Relaxed point defects in Cs2Ga2Te3S (C2/c)

Each is one defect in a periodic cell, named by the atoms that it adds and removes. Nearby atoms may have rearranged, and its site needn't be the most stable one. Unless it was free, the lattice is the bulk crystal's, which may come from another functional.

Te in place of one Cs atom (Cs15Ga16S8Te25, charge -4, atomic moments summing to 0.5 μB), relaxed in r2SCAN:
64
Lattice="11.687 0 0.0401 0 11.6918 0 -2.8842 0 17.4483" pbc="T T T"
Te 2.221 0.678 1.296
Te 8.054 6.508 1.3
S 5.105 9.44 1.464
S 10.917 3.611 1.568
Cs 5.168 3.549 1.687
Cs 11.091 9.442 1.681
Cs 8.153 0.873 1.845
Cs 2.126 6.562 1.894
Ga 6.456 8.105 2.849
Ga 0.625 2.253 2.876
Ga 3.797 10.776 2.873
Ga 9.579 4.973 2.954
Te 8.206 9.474 4.183
Te 5.19 0.749 4.256
Te 2.259 3.628 4.303
Te 5.136 6.403 4.274
Te 2.16 9.438 4.326
Te -0.69 0.613 4.367
Te 7.907 3.644 4.426
Te 10.943 6.653 4.385
Ga 6.577 10.799 5.762
Ga 9.626 2.289 5.889
Ga 0.587 4.945 5.858
Ga 3.82 8.069 5.862
Cs 8.011 6.631 6.938
S 5.388 9.321 7.056
S -0.861 3.728 7.171
Cs -0.344 9.656 7.192
Te 8.1 0.639 7.328
Cs 4.424 2.814 7.327
Te 2.216 6.449 7.318
Te 3.06 11.031 8.307
Te 0.948 0.628 9.654
Te 6.444 5.105 10.137
S 9.104 7.944 10.091
Cs 9.369 2.392 10.378
Cs 3.681 7.984 10.418
Cs 6.513 10.825 10.424
Cs 0.837 4.881 10.486
S 3.708 2.623 10.639
Ga -0.771 9.429 10.889
Ga 8.015 6.703 11.58
Ga 2.338 1.172 11.729
Ga 5.119 3.766 11.948
Te 0.779 8.05 12.888
Te 9.558 11.063 12.901
Te 9.485 5.101 13.071
Te 3.593 10.997 13.062
Te 6.736 2.18 13.208
Te 6.449 8.081 13.191
Te 0.632 2.299 13.359
Te 3.693 5.374 13.414
Ga -0.793 6.796 14.441
Ga 8.234 9.506 14.44
Ga 4.99 0.87 14.614
Ga 2.32 3.645 14.765
Cs 0.54 10.754 15.49
Cs 6.732 5.135 15.693
Cs -2.261 2.24 15.783
S -2.141 8.153 15.816
Cs 3.538 8.235 15.821
S 3.726 2.244 16.025
Te 6.561 10.967 16.115
Te 0.667 5.226 16.205

Te in place of one Ga atom (Cs16Ga15S8Te25, charge +1), loosely relaxed in r2SCAN:
64
Lattice="11.687 0 0.0401 0 11.6918 0 -2.8842 0 17.4483" pbc="T T T"
Te 2.319 0.924 1.349
Te 8.257 6.598 1.378
Cs 5.32 3.649 1.511
Cs 11.131 9.413 1.516
S 5.232 9.577 1.456
Cs 7.912 0.683 1.715
S 11.09 3.752 1.739
Cs 2.006 6.37 1.882
Ga 6.512 8.143 2.789
Ga 3.8 10.852 2.787
Ga 0.61 2.216 2.949
Ga 9.567 4.942 3.017
Te 10.928 0.437 4.236
Te 5.132 6.462 4.188
Te 2.131 9.481 4.2
Te 5.106 0.834 4.295
Te 8.183 9.485 4.263
Te 7.834 3.604 4.366
Te 2.3 3.448 4.618
Te 10.78 6.637 4.691
Ga 9.372 1.957 5.648
Ga 3.884 8.218 5.654
Ga 6.486 10.829 5.75
Te 0.512 4.831 6.302
Cs 2.391 0.388 6.996
Cs 7.662 6.856 7.05
S 5.176 9.508 7.063
S -1.089 3.071 7.159
Cs 5.13 3.516 7.243
Cs -0.8 9.487 7.202
Te 2.501 6.866 7.349
Te 7.95 0.573 7.356
Te 6.601 5.185 10.14
Te 0.746 11.061 10.13
S 3.623 2.272 10.329
S 9.45 8.142 10.314
Cs 9.556 2.256 10.455
Cs 0.873 5.048 10.499
Cs 3.787 8.196 10.516
Cs 6.623 10.901 10.622
Ga -0.838 9.444 11.628
Ga 2.316 0.91 11.702
Ga 5.009 3.601 11.668
Ga 8.174 6.756 11.691
Te 6.708 2.205 13.048
Te -2.102 5.08 13.044
Te 0.868 8.047 13
Te 3.664 5.287 13.118
Te -2.166 11.122 13.1
Te 0.664 2.251 13.199
Te 6.524 8.077 13.21
Te 3.688 10.939 13.159
Ga -0.775 6.744 14.529
Ga 5.066 0.911 14.582
Ga 2.346 3.624 14.611
Ga 8.207 9.449 14.615
Cs 6.625 5.065 15.59
Cs 0.713 10.859 15.637
Cs -2.239 2.327 15.768
Cs 3.63 8.132 15.823
S 3.767 2.307 15.927
S -2.094 8.102 15.889
Te 0.762 5.23 16.138
Te 6.636 11.048 16.142

Cs in place of one S atom (Cs17Ga16S7Te24, charge +1), relaxed in r2SCAN:
64
Lattice="11.687 0 0.0401 0 11.6918 0 -2.8842 0 17.4483" pbc="T T T"
Te 2.169 0.641 1.368
Te 7.975 6.528 1.374
Cs 7.908 0.849 1.542
Cs 2.376 7.045 1.498
S 10.841 3.53 1.562
S 5.091 9.499 1.561
Cs 5.068 3.611 1.77
Cs 10.937 9.442 1.782
Ga 0.564 2.262 2.862
Ga 9.58 4.953 2.898
Ga 6.444 8.149 2.905
Ga 3.763 10.843 2.936
Te 8.073 9.599 4.338
Te 5.18 0.783 4.39
Te 2.231 3.472 4.434
Te 5.035 6.532 4.398
Te 10.837 6.603 4.442
Te -0.619 0.62 4.504
Te 7.94 3.769 4.544
Te 2.131 9.506 4.475
Ga 1.741 6.067 4.805
Ga 8.542 1.233 4.966
Ga 3.788 8.186 6.005
Ga 6.394 10.777 5.964
Cs -0.718 3.674 6.725
Cs 5.02 3.639 7.109
Cs 7.75 7 7.104
Cs -0.767 9.399 7.094
Cs 2.669 0.454 7.159
S 5.124 9.476 7.362
Te 7.926 0.629 7.501
Te 2.213 6.594 7.451
Te 6.686 5.083 10.12
Te 0.715 11.054 10.108
S 3.622 2.261 10.311
S 9.498 8.059 10.321
Cs 3.777 8.082 10.456
Cs 6.635 10.809 10.627
Cs 9.493 2.139 10.654
Cs 0.889 5.072 10.715
Ga -0.829 9.401 11.631
Ga 2.33 0.877 11.679
Ga 5.042 3.544 11.658
Ga 8.198 6.692 11.696
Te 0.88 8.04 13.043
Te 6.702 2.151 13.086
Te -2.112 5.021 13.092
Te 3.7 10.871 13.091
Te -2.154 11.058 13.129
Te 0.67 2.195 13.183
Te 3.736 5.229 13.153
Te 6.521 7.999 13.196
Ga -0.771 6.703 14.545
Ga 5.034 0.837 14.577
Ga 2.372 3.554 14.594
Ga 8.199 9.372 14.615
Cs 0.793 10.906 15.649
Cs 6.644 5.036 15.712
Cs -2.219 2.265 15.823
Cs 3.63 8.131 15.804
S 3.714 2.199 15.934
S -2.103 8.052 15.905
Te 0.792 5.145 16.097
Te 6.611 10.964 16.115

Cs in place of one S atom (Cs17Ga16S7Te24, charge +3), relaxed in r2SCAN:
64
Lattice="11.687 0 0.0401 0 11.6918 0 -2.8842 0 17.4483" pbc="T T T"
Te 8.037 6.443 1.348
Te 2.152 0.629 1.393
Cs 2.373 7.054 1.53
Cs 7.901 0.778 1.616
Cs 5.092 3.552 1.596
S 5.107 9.483 1.562
Cs 10.981 9.471 1.568
S 10.877 3.457 1.657
Ga 6.469 8.075 2.838
Ga 0.592 2.18 2.902
Ga 9.622 4.931 2.882
Ga 3.782 10.824 2.932
Te 8.2 9.422 4.234
Te 5.1 6.405 4.299
Te 10.947 6.696 4.322
Te 5.2 0.746 4.393
Te 2.342 3.366 4.496
Te 2.148 9.568 4.535
Te -0.605 0.529 4.587
Te 7.912 3.803 4.557
Ga 1.292 5.545 5.199
Ga 8.971 1.682 5.37
Ga 3.89 8.123 5.799
Ga 6.51 10.647 5.753
Cs 7.895 6.838 7.083
Cs 5.092 3.628 7.194
S 5.35 9.248 7.183
Cs -0.769 9.32 7.192
Te 2.289 6.554 7.345
Te 7.916 0.549 7.42
Cs 3.185 0.107 7.489
Cs 0.284 2.72 7.752
Te 6.613 5.182 10.119
Te 0.589 11.163 10.054
S 3.471 2.429 10.222
S 9.485 8.108 10.364
Cs 3.785 8.046 10.48
Cs 9.291 2.266 10.733
Cs 6.759 10.75 10.655
Cs 0.699 5.368 10.796
Ga 2.245 0.984 11.612
Ga 4.929 3.645 11.622
Ga 8.144 6.749 11.721
Ga -0.879 9.49 11.671
Te 3.651 10.935 12.921
Te 6.558 2.209 13.042
Te 0.575 2.316 13.071
Te 0.822 8.182 13.136
Te 9.514 5.098 13.17
Te 3.647 5.298 13.158
Te 6.463 8.053 13.21
Te 9.491 11.126 13.228
Ga 4.921 0.856 14.518
Ga 2.269 3.605 14.56
Ga -0.835 6.786 14.585
Ga 8.131 9.431 14.636
Cs 6.582 5.061 15.629
Cs 0.864 11.113 15.591
Cs -2.279 2.289 15.799
Cs 3.602 8.166 15.798
S 3.569 2.181 15.877
S -2.199 8.099 15.939
Te 0.713 5.178 16.114
Te 6.496 11.025 16.093

Cs in place of one S atom (Cs17Ga16S7Te24, charge -1), relaxed in r2SCAN:
64
Lattice="11.687 0 0.0401 0 11.6918 0 -2.8842 0 17.4483" pbc="T T T"
Te 7.96 6.452 1.254
Te 2.1 0.639 1.411
S 5.017 9.357 1.451
Cs 11.053 9.497 1.564
Cs 5.304 3.438 1.663
S 10.985 3.517 1.708
Cs 2.294 6.647 1.736
Cs 8.6 0.946 2.387
Ga 6.449 8.071 2.785
Ga 3.768 10.763 2.828
Ga 9.629 5.027 2.914
Ga 0.734 2.306 3.151
Te -0.635 6.852 4.008
Te 2.504 3.822 4.248
Te 5.172 6.341 4.245
Te 8.15 9.423 4.205
Te 5.226 0.649 4.266
Te 2.103 9.428 4.312
Te 8.201 3.793 4.665
Te -0.447 1.125 5.159
Ga 0.354 4.933 5.521
Ga 3.7 7.896 5.716
Ga 6.477 10.605 5.824
Ga 10.12 3.316 6.556
Cs 5.364 3.414 6.914
Cs 8.025 6.778 6.883
Cs -0.9 9.556 6.874
S 5.175 9.075 7.063
Cs 3.026 11.581 7.108
Te 1.983 6.564 7.257
Te 7.75 0.358 7.483
Cs 1.345 2.941 8.091
Te 0.653 10.967 10.043
Te 6.579 5.173 10.08
S 3.837 1.991 10.236
Cs 9.265 2.157 10.238
Cs 3.739 8.042 10.236
Cs 0.201 5.688 10.544
S 9.358 8.141 10.455
Cs 6.549 10.776 10.678
Ga 2.29 0.832 11.566
Ga 4.998 3.533 11.569
Ga -0.934 9.497 11.716
Ga 8.029 6.724 11.758
Te 0.543 2.322 12.777
Te 3.513 5.242 12.851
Te 6.635 2.166 13.055
Te 3.577 10.839 13.054
Te 9.396 5.04 13.2
Te 0.738 8.134 13.181
Te 6.365 8.03 13.27
Te 9.416 11.136 13.26
Ga 2.168 3.61 14.365
Ga 4.916 0.851 14.486
Ga -0.937 6.732 14.599
Ga 8.045 9.435 14.681
Cs 6.345 4.952 15.608
S 3.502 2.249 15.709
Cs 0.836 11.215 15.67
Cs 3.472 8.133 15.865
Cs -2.345 2.332 15.95
Te 0.681 5.087 16.04
S -2.281 8.061 15.952
Te 6.399 11.051 16.166

Cs in place of one S atom (Cs17Ga16S7Te24, charge +2, atomic moments summing to 0.5 μB), relaxed in r2SCAN:
64
Lattice="11.687 0 0.0401 0 11.6918 0 -2.8842 0 17.4483" pbc="T T T"
Te 2.122 0.555 1.384
Te 7.973 6.426 1.394
Cs 2.45 7.147 1.449
Cs 7.924 0.767 1.632
S 10.778 3.39 1.623
S 5.146 9.495 1.59
Cs 5.115 3.549 1.673
Cs 10.932 9.394 1.668
Ga 0.593 2.204 2.869
Ga 9.636 4.931 2.903
Ga 6.478 8.094 2.9
Ga 3.788 10.828 2.948
Te 8.162 9.461 4.337
Te 5.183 0.781 4.401
Te 2.334 3.39 4.387
Te 5.066 6.484 4.404
Te 10.958 6.612 4.359
Te 2.155 9.528 4.511
Te -0.602 0.539 4.566
Te 7.937 3.795 4.613
Ga 1.807 5.94 4.791
Ga 8.895 1.566 5.312
Ga 6.456 10.721 5.831
Ga 3.852 8.191 5.976
Cs -0.431 3.832 6.886
Cs 5.011 3.606 7.188
Cs 7.765 6.975 7.173
Cs -0.731 9.298 7.16
Cs 2.749 0.399 7.264
S 5.223 9.461 7.308
Te 2.286 6.564 7.388
Te 7.933 0.56 7.465
Te 6.655 5.093 10.148
Te 0.656 11.05 10.116
S 3.576 2.293 10.289
S 9.5 8.054 10.358
Cs 3.754 8.071 10.478
Cs 9.456 2.152 10.686
Cs 6.68 10.795 10.665
Cs 0.817 5.199 10.782
Ga 2.29 0.898 11.656
Ga 4.988 3.554 11.667
Ga 8.171 6.696 11.724
Ga -0.853 9.413 11.685
Te 3.678 10.875 13.031
Te 0.626 2.238 13.126
Te 6.65 2.159 13.088
Te -2.147 5.019 13.11
Te 0.838 8.076 13.142
Te 3.694 5.235 13.172
Te 6.475 8.006 13.194
Te -2.176 11.062 13.19
Ga 4.981 0.831 14.557
Ga 2.32 3.551 14.593
Ga -0.835 6.706 14.585
Ga 8.146 9.366 14.632
Cs 0.89 11.043 15.635
Cs 6.629 5.04 15.677
Cs -2.258 2.247 15.82
Cs 3.618 8.116 15.811
S 3.641 2.162 15.929
S -2.211 8.013 15.941
Te 0.726 5.108 16.114
Te 6.533 10.955 16.112

Cs in place of one Te atom (Cs17Ga16S8Te23, charge +1), relaxed in r2SCAN:
64
Lattice="11.687 0 0.0401 0 11.6918 0 -2.8842 0 17.4483" pbc="T T T"
Te 1.928 0.558 1.336
S 11.244 4.041 1.261
Te 8.101 6.611 1.332
Cs 7.419 0.367 1.379
Cs 10.965 9.193 1.536
S 4.968 9.434 1.578
Cs 5.417 3.745 1.658
Cs 2.24 6.693 1.839
Ga 1.033 2.789 2.29
Ga 9.652 4.944 2.849
Ga 6.514 8.182 2.867
Ga 3.702 10.836 2.955
Te 8.455 2.99 3.924
Te 5.063 0.859 4.299
Te 8.168 9.64 4.29
Te 2.237 3.493 4.372
Te 5.18 6.52 4.351
Te 1.995 9.54 4.433
Te 10.77 6.578 4.548
Cs -0.702 0.744 5.113
Ga 3.741 8.135 5.818
Ga 6.46 10.928 5.822
Ga 0.61 4.977 5.866
Ga 8.885 3.657 6.73
Cs 5.285 3.625 6.993
S 5.058 9.533 7.103
S -0.37 3.493 7.248
Cs 7.694 7.179 7.21
Cs 2.782 0.628 7.347
Te 2.335 6.447 7.327
Te 7.921 0.693 7.388
Cs -0.64 8.984 7.396
Te 6.571 5.136 10.134
Te 0.744 10.997 10.103
S 3.643 2.219 10.337
Cs 9.564 2.247 10.329
S 9.414 8.076 10.325
Cs 3.751 8.073 10.427
Cs 0.852 4.887 10.457
Cs 6.6 10.849 10.573
Ga -0.854 9.371 11.618
Ga 2.331 0.849 11.689
Ga 5.012 3.556 11.672
Ga 8.136 6.682 11.695
Te 6.707 2.142 13.029
Te -2.129 5.013 13.035
Te 0.855 7.951 12.957
Te 3.64 5.225 13.116
Te 3.681 10.85 13.131
Te 9.496 11.073 13.08
Te 0.645 2.165 13.16
Te 6.493 8.015 13.208
Ga 5.046 0.851 14.545
Ga -0.795 6.669 14.517
Ga 2.321 3.54 14.582
Ga 8.212 9.383 14.573
Cs 6.588 5.005 15.601
Cs 0.66 10.799 15.562
Cs -2.243 2.263 15.654
Cs 3.551 8.06 15.757
S 3.728 2.227 15.905
S -2.074 8.074 15.875
Te 0.723 5.106 16.116
Te 6.663 11.002 16.086

Cs in place of one Te atom (Cs17Ga16S8Te23, charge +3), relaxed in r2SCAN:
64
Lattice="11.687 0 0.0401 0 11.6918 0 -2.8842 0 17.4483" pbc="T T T"
Cs 10.922 9.097 1.344
Cs 7.5 0.511 1.405
Te 2.008 0.594 1.351
Te 7.993 6.506 1.373
S 10.856 3.614 1.508
Cs 5.227 3.662 1.552
S 5.048 9.517 1.631
Cs 2.388 6.897 1.699
Ga 1.026 2.776 2.332
Ga 9.617 5.068 2.927
Ga 6.487 8.162 2.908
Ga 3.752 10.882 3.003
Te 8.061 3.452 4.284
Te 8.218 9.581 4.3
Cs -0.679 0.506 4.439
Te 5.09 0.922 4.379
Te 2.207 3.457 4.44
Te 5.144 6.497 4.377
Te 10.926 6.692 4.415
Te 2.059 9.566 4.472
Ga 6.486 10.898 5.733
Ga 0.625 5.065 5.796
Ga 3.791 8.148 5.845
Ga 9.216 2.788 6.408
Cs 7.844 6.912 7.104
S 5.209 9.522 7.112
S -0.588 3.579 7.212
Cs 5.033 3.657 7.214
Cs 2.765 0.489 7.403
Te 8.208 0.626 7.405
Te 2.273 6.48 7.361
Cs -0.658 9.074 7.445
Te 6.626 5.135 10.119
Te 0.706 11.038 10.119
S 3.627 2.249 10.297
S 9.423 8.104 10.328
Cs 3.766 8.079 10.474
Cs 9.597 2.265 10.554
Cs 0.795 4.984 10.571
Cs 6.636 10.851 10.63
Ga 5.007 3.565 11.645
Ga -0.855 9.403 11.638
Ga 2.323 0.881 11.677
Ga 8.156 6.713 11.703
Te 6.691 2.158 13.019
Te 0.859 7.992 12.978
Te -2.149 5.04 13.077
Te 3.653 5.247 13.09
Te 3.691 10.884 13.094
Te 9.493 11.094 13.11
Te 0.658 2.201 13.164
Te 6.49 8.03 13.205
Ga 5.033 0.872 14.539
Ga -0.796 6.708 14.514
Ga 2.336 3.571 14.571
Ga 8.201 9.403 14.58
Cs 0.705 10.862 15.522
Cs -2.249 2.257 15.632
Cs 6.556 4.996 15.571
Cs 3.582 8.086 15.713
S 3.726 2.253 15.908
S -2.068 8.105 15.882
Te 0.728 5.139 16.106
Te 6.637 11.026 16.096

Cs in place of one Te atom (Cs17Ga16S8Te23, charge -1), relaxed in r2SCAN:
64
Lattice="11.687 0 0.0401 0 11.6918 0 -2.8842 0 17.4483" pbc="T T T"
S 11.224 4.918 1.103
Cs 10.858 8.712 1.222
Te 2.28 0.522 1.332
Te 7.759 6.434 1.388
Cs 7.446 0.441 1.548
S 5.082 9.355 1.6
Cs 4.962 3.535 1.912
Cs 2.345 6.663 1.988
Ga -0.198 2.791 2.218
Ga 9.716 5.268 2.8
Ga 3.779 10.83 2.874
Ga 6.4 8.05 2.952
Cs 11.03 11.681 3.942
Te 8.845 3.183 4.086
Te 5.116 0.787 4.432
Te 8.061 9.45 4.385
Te 1.694 3.366 4.473
Te 5.096 6.403 4.512
Te 10.928 6.921 4.461
Te 2.174 9.498 4.465
Ga 0.592 5.226 5.91
Ga 3.808 8.143 5.981
Ga 6.48 10.852 5.962
Ga -0.948 2.371 6.254
Cs 8.11 6.297 6.815
Cs 4.943 3.575 7.08
Cs 2.558 0.504 7.156
S 5.144 9.469 7.291
Te 8.068 0.596 7.38
Cs -0.963 9.286 7.365
S -0.787 4.398 7.537
Te 2.227 6.671 7.476
Te 6.572 5.186 10.11
Te 0.736 11.032 10.134
Cs 9.573 2.341 10.23
S 3.605 2.244 10.318
Cs 3.801 8.146 10.415
S 9.429 8.092 10.396
Cs 0.808 5.015 10.55
Cs 6.648 10.834 10.49
Ga 5.011 3.573 11.632
Ga 2.306 0.89 11.704
Ga 8.141 6.697 11.734
Ga -0.851 9.425 11.656
Te 6.722 2.175 13.003
Te 0.885 7.992 12.952
Te -2.159 5.014 13.11
Te 3.65 5.252 13.083
Te 3.703 10.908 13.126
Te 9.494 11.17 13.071
Te 0.645 2.21 13.211
Te 6.497 8.048 13.249
Ga -0.751 6.687 14.5
Ga 5.073 0.894 14.55
Ga 2.341 3.592 14.602
Ga 8.221 9.474 14.553
Cs 6.47 4.989 15.635
Cs 0.659 10.812 15.611
Cs 3.555 8.127 15.814
S -2.011 8.16 15.782
S 3.771 2.279 15.906
Cs -2.196 2.365 15.999
Te 0.793 5.19 16.143
Te 6.673 11.071 16.135

Cs in place of one Te atom (Cs17Ga16S8Te23, charge +2, atomic moments summing to 0.5 μB), relaxed in r2SCAN:
64
Lattice="11.687 0 0.0401 0 11.6918 0 -2.8842 0 17.4483" pbc="T T T"
S 11.199 4.023 1.314
Te 8.09 6.626 1.344
Cs 7.402 0.384 1.376
Te 1.948 0.596 1.355
Cs 10.986 9.2 1.476
Cs 5.387 3.757 1.62
S 4.977 9.448 1.611
Cs 2.261 6.717 1.815
Ga 1.025 2.793 2.329
Ga 9.674 5.046 2.855
Ga 6.511 8.194 2.896
Ga 3.704 10.851 2.974
Te 8.408 3.1 3.955
Te 5.047 0.909 4.312
Te 8.203 9.66 4.288
Te 5.186 6.506 4.353
Te 2.026 9.525 4.447
Te 2.169 3.473 4.452
Te 10.799 6.687 4.501
Cs -0.628 0.629 5.003
Ga 0.549 5.043 5.838
Ga 3.779 8.134 5.823
Ga 6.464 10.944 5.754
Ga 8.882 3.269 6.563
Cs 5.138 3.649 7.073
S 5.155 9.522 7.095
S -0.606 3.602 7.229
Cs 7.755 7.07 7.166
Te 2.317 6.441 7.33
Cs 2.839 0.516 7.379
Te 7.973 0.754 7.373
Cs -0.596 8.975 7.441
Te 6.606 5.111 10.113
Te 0.735 11.011 10.108
S 3.648 2.214 10.329
S 9.406 8.088 10.323
Cs 9.58 2.231 10.445
Cs 3.767 8.057 10.447
Cs 0.838 4.897 10.502
Cs 6.602 10.861 10.598
Ga -0.852 9.373 11.62
Ga 2.329 0.851 11.692
Ga 5.023 3.548 11.663
Ga 8.144 6.68 11.689
Te 6.707 2.149 13.043
Te -2.135 5.014 13.044
Te 0.858 7.96 12.962
Te 3.648 5.22 13.096
Te 3.678 10.852 13.129
Te 9.501 11.062 13.093
Te 0.656 2.167 13.173
Te 6.497 8.015 13.191
Ga 5.047 0.847 14.545
Ga -0.79 6.669 14.514
Ga 2.326 3.554 14.579
Ga 8.199 9.383 14.574
Cs 6.597 5.025 15.575
Cs 0.665 10.793 15.553
Cs -2.238 2.256 15.651
Cs 3.559 8.045 15.726
S 3.731 2.235 15.897
S -2.083 8.066 15.864
Te 0.725 5.112 16.123
Te 6.648 10.999 16.103

Ga in place of one S atom (Cs16Ga17S7Te24, charge +1), relaxed in r2SCAN:
64
Lattice="11.687 0 0.0401 0 11.6918 0 -2.8842 0 17.4483" pbc="T T T"
Te 2.166 0.726 1.38
Te 7.94 6.345 1.383
S 5.056 9.408 1.523
Cs 11.105 9.471 1.493
Cs 5.091 3.527 1.615
S 10.863 3.545 1.687
Cs 2.322 6.673 1.76
Cs 8.203 1.005 1.866
Ga 6.439 8.066 2.85
Ga 3.796 10.841 2.863
Ga 0.579 2.251 2.976
Ga 9.662 5.06 2.974
Te -0.665 6.92 4.118
Te 8.114 9.507 4.194
Te 5.173 0.843 4.312
Te 2.146 9.5 4.347
Te -0.649 0.391 4.371
Te 2.225 3.62 4.437
Te 5.19 6.369 4.387
Te 8.429 3.865 5.017
Ga 0.694 5.361 5.663
Ga 6.401 10.722 5.715
Ga 3.789 8.077 5.754
Ga 9.636 1.634 6.189
Ga -0.972 3.753 6.534
Cs 2.454 0.546 6.982
Cs 5.096 3.541 7.13
Cs 7.772 7.139 7.14
Cs -0.693 9.324 7.117
S 5.068 9.446 7.108
Te 2.243 6.61 7.364
Te 7.877 0.324 7.509
Te 6.619 5.157 10.089
Te 0.711 11.055 10.078
S 3.617 2.248 10.29
S 9.438 8.123 10.33
Cs 9.515 2.197 10.449
Cs 3.729 8.14 10.415
Cs 0.822 5.02 10.57
Cs 6.574 10.846 10.728
Ga 5.005 3.576 11.623
Ga -0.847 9.437 11.625
Ga 2.3 0.891 11.658
Ga 8.155 6.728 11.689
Te 6.679 2.188 13.044
Te 0.855 8.033 12.997
Te -2.143 5.052 13.06
Te 3.665 5.256 13.084
Te 3.638 10.911 13.134
Te 0.656 2.216 13.172
Te 6.493 8.019 13.228
Te 9.505 11.104 13.154
Ga -0.794 6.723 14.521
Ga 5.019 0.887 14.561
Ga 2.345 3.592 14.579
Ga 8.169 9.429 14.616
Cs 6.585 5.019 15.648
Cs 0.726 10.875 15.667
Cs -2.233 2.307 15.799
Cs 3.622 8.132 15.839
S 3.726 2.271 15.917
S -2.11 8.088 15.88
Te 0.768 5.185 16.098
Te 6.566 11.036 16.138

Ga in place of one S atom (Cs16Ga17S7Te24, charge +3), relaxed in r2SCAN:
64
Lattice="11.687 0 0.0401 0 11.6918 0 -2.8842 0 17.4483" pbc="T T T"
Te 2.084 0.629 1.387
Te 7.983 6.462 1.397
Cs 7.702 0.581 1.479
Cs 5.282 3.612 1.515
Cs 11.041 9.436 1.492
Cs 2.448 6.937 1.63
S 5.117 9.519 1.598
S 10.692 3.384 1.668
Ga 0.668 2.342 2.808
Ga 9.649 5.032 2.858
Ga 6.511 8.185 2.917
Ga 3.774 10.884 2.942
Te 2.446 3.729 4.094
Te 10.957 6.811 4.227
Te 8.187 9.633 4.336
Te 5.157 0.876 4.399
Te 5.24 6.48 4.409
Te 2.095 9.601 4.451
Te -0.391 0.967 4.985
Te 8.276 3.883 4.987
Ga 1.015 5.389 5.429
Ga 8.82 1.42 5.504
Ga 3.758 8.113 5.789
Ga 6.319 10.706 5.808
Ga -0.755 3.613 5.859
Cs 4.937 3.68 7.244
Cs -0.705 9.352 7.244
S 5.06 9.394 7.191
Cs 7.788 7.13 7.299
Cs 2.773 0.448 7.356
Te 2.207 6.587 7.354
Te 7.744 0.454 7.558
Te 6.644 5.104 10.121
Te 0.697 11.052 10.118
S 3.627 2.257 10.332
S 9.459 8.105 10.35
Cs 3.742 8.056 10.512
Cs 9.522 2.194 10.575
Cs 0.827 5.027 10.66
Cs 6.626 10.816 10.797
Ga 2.31 0.88 11.686
Ga 5.026 3.56 11.676
Ga 8.169 6.7 11.703
Ga -0.836 9.418 11.658
Te 0.856 8.023 13.039
Te 6.692 2.175 13.092
Te -2.134 5.03 13.074
Te 3.691 5.228 13.145
Te 3.652 10.87 13.115
Te 0.649 2.206 13.168
Te 6.505 7.983 13.23
Te -2.154 11.073 13.153
Ga -0.792 6.693 14.535
Ga 5.025 0.84 14.551
Ga 2.331 3.563 14.587
Ga 8.198 9.373 14.608
Cs 6.632 5.034 15.623
Cs 0.759 10.903 15.598
Cs -2.226 2.273 15.735
Cs 3.615 8.086 15.755
S 3.697 2.2 15.91
S -2.111 8.046 15.904
Te 0.747 5.137 16.115
Te 6.603 10.978 16.098

Ga in place of one S atom (Cs16Ga17S7Te24, charge -1), relaxed in r2SCAN:
64
Lattice="11.687 0 0.0401 0 11.6918 0 -2.8842 0 17.4483" pbc="T T T"
Te 2.241 0.666 1.326
Te 7.955 6.294 1.379
S 5.098 9.388 1.532
S 10.88 3.49 1.633
Cs 11.098 9.485 1.578
Cs 5.118 3.509 1.673
Cs 2.41 6.73 1.817
Cs 8.252 1.055 2.02
Ga 6.501 8.038 2.856
Ga 3.834 10.819 2.879
Ga 0.646 2.23 2.951
Ga 9.707 4.977 3.031
Te -0.535 6.806 4.059
Te 8.157 9.496 4.189
Te -0.642 0.449 4.342
Te 5.208 0.795 4.348
Te 2.303 3.688 4.273
Te 5.213 6.392 4.398
Te 2.198 9.499 4.397
Te 8.418 3.806 5.022
Ga 0.507 5.019 5.792
Ga 3.812 8.054 5.835
Ga 6.505 10.733 5.792
Ga 10.024 1.908 6.353
Cs 2.307 0.734 6.888
Cs 5.189 3.53 7.047
Cs -0.635 9.241 7.013
Cs 7.819 7.083 7.095
S 5.12 9.453 7.154
Ga 10.252 4.24 7.304
Te 2.293 6.5 7.335
Te 8.098 0.292 7.458
Te 6.542 5.201 10.112
Te 0.675 11.045 10.06
S 3.583 2.26 10.262
Cs 3.694 8.147 10.327
Cs 9.437 2.256 10.355
Cs 0.642 5.127 10.447
S 9.413 8.128 10.363
Cs 6.57 10.823 10.583
Ga 2.265 0.901 11.617
Ga 4.947 3.6 11.605
Ga -0.884 9.467 11.635
Ga 8.107 6.737 11.699
Te 6.632 2.191 13.008
Te 0.822 8.055 13.007
Te 0.603 2.242 13.109
Te 9.483 5.066 13.143
Te 3.591 5.279 13.052
Te 3.627 10.916 13.081
Te 9.454 11.143 13.146
Te 6.453 8.047 13.241
Ga 4.983 0.892 14.538
Ga 2.279 3.609 14.54
Ga -0.833 6.746 14.529
Ga 8.136 9.461 14.622
Cs 0.74 10.912 15.622
Cs 6.497 4.975 15.653
Cs -2.257 2.309 15.855
S 3.664 2.278 15.87
S -2.125 8.138 15.883
Cs 3.609 8.134 15.886
Te 0.73 5.185 16.098
Te 6.527 11.066 16.151
